Relaxed structures from a DFT study of a (101) superlattice of rutile TiO2 and SiO2; 1 and 1 cation planes in turn, stress-free

They can include metastable forms, forms that only their symmetry keeps from distorting, and reference structures, such as a clean host or a free molecule. Many lattices were held, and may come from another functional. Learned potentials proposed many of the starting structures, and made any amorphous part.

A crystal, started in the rutile structure (TiSiO4), relaxed in PBEsol with the lattice free:
{"group": "P2_1", "cell": {"a": 5.157, "b": 4.386, "c": 5.223, "beta": 113.08}, "sites": [["O", "2a", 0.0778, 0.6999, 0.1311], ["O", "2a", 0.118, 0.8194, 0.669], ["O", "2a", 0.3782, 0.1677, 0.3249], ["O", "2a", 0.419, 0.2847, 0.861], ["Si", "2a", 0.2589, 0.9966, 0.9953], ["Ti", "2a", 0.2525, 0.5208, 0.4873]]}

A crystal, started in the rutile structure (TiSiO4), relaxed in r2SCAN+rVV10 with the lattice free:
{"group": "P2_1", "cell": {"a": 5.148, "b": 4.378, "c": 5.203, "beta": 113.06}, "sites": [["O", "2a", 0.0788, 0.7023, 0.1322], ["O", "2a", 0.1199, 0.8211, 0.6708], ["O", "2a", 0.3782, 0.1688, 0.3258], ["O", "2a", 0.4191, 0.2862, 0.8629], ["Si", "2a", 0.2569, 0.9974, 0.997], ["Ti", "2a", 0.2511, 0.5133, 0.4906]]}

A crystal, started in the rutile structure (TiSiO4), relaxed in LDA with the lattice free:
{"group": "P2_1", "cell": {"a": 5.115, "b": 4.349, "c": 5.184, "beta": 112.92}, "sites": [["O", "2a", 0.0791, 0.7007, 0.1309], ["O", "2a", 0.1178, 0.8196, 0.6686], ["O", "2a", 0.3777, 0.1686, 0.3252], ["O", "2a", 0.418, 0.2852, 0.861], ["Si", "2a", 0.2574, 0.996, 0.9957], ["Ti", "2a", 0.253, 0.519, 0.4885]]}
